Na2TeI6 (P-31m)

Na2TeI6 was derived from Ag2TeI6 (P-31m; itself a constructed crystal) by replacing Ag by Na.

VASP relaxed the cell in HSE06+D3, with PBE PAW potentials (Na_pv, Te_GW, I_GW), a 520 eV cutoff, Gaussian smearing of 0.02 eV, 25% exact exchange screened at 0.2 1/Å, and energies, forces and stresses corrected to twice the k-points along each axis by r2SCAN's change. A copy was also relaxed with r2SCAN+D3(BJ) (our DFT code) and the machine-learned potential MACE-MPA-0+D3(BJ).

Computing times, on virtual CPUs of a shared AMD EPYC server
Method | k-points | One run
HSE06+D3 (VASP) | 2×2×2 | not given
r2SCAN+D3(BJ) (our DFT code) | 4×4×4 | 37 s on 1 CPU
r2SCAN+rVV10 (our DFT code) | 4×4×4 | 26 s on 1 CPU
DD-RSH-CAM (VASP) | 2×2×2 | not given
MACE-MPA-0+D3(BJ) | n/a | under 1 s on 1 CPU
One run is the wall time to compute the 9-atom cell from scratch, at fixed geometry with those k-points, plus any analysis of its bands, orbitals and charges, which differs between methods. One run of DD-RSH-CAM (VASP) leaves out the run for its permittivity. Semilocal runs correct the energies, forces and stresses of HSE06+D3 (VASP) for a coarse k-mesh, and a single run's time leaves them out.

Spin-orbit coupling is left out of the properties listed below, though the crystal holds I and Te. The formation energy's elemental references include the I2 molecule. HSE06+D3 (VASP): In tests on layered crystals, this functional mostly had a layer's own lattice within 1%, but put the layers 2 to 3% too far apart. The HSE06+D3 k-mesh is coarse, which can put its gap about 0.1 eV off.

The crystal is trigonal (P-31m). Its primitive cell in extended XYZ format, in Å:
9
Lattice="7.7198 0 0 -3.8599 6.6856 0 0 0 7.1989" pbc="T T T"
Na 0 4.457 0
Na 3.86 2.229 0
Te 0 0 0
I 2.376 0 1.737
I 5.344 0 5.462
I -1.188 2.058 1.737
I -2.672 4.628 5.462
I 2.672 4.628 1.737
I 1.188 2.058 5.462

Method | Band gap (eV) | Formation energy (eV/atom) | Volume per atom (Å³) | Highest TO phonon at Γ (cm⁻¹)
HSE06+D3 | 2.67 | n/a | 41.28 | 179
r2SCAN+D3(BJ) | 2.14 | −0.982 | 39.45 | 179
MACE-MPA-0+D3(BJ) | n/a | −0.955 | 39.91 | 153

In HSE06+D3 the valence edge is mainly I p; the conduction edge is mainly Te p and I p. LDA in the program GPAW disagrees on the volume per atom, giving 36.04 Å³. Local-orbital optB88-vdW in the program SIESTA disagrees on the band gap, giving 1.36 eV.

At 0 K, HSE06+D3 finds no imaginary vibration at the zone centre, though MACE-MPA-0+D3(BJ) finds almost no stiffness against one strain.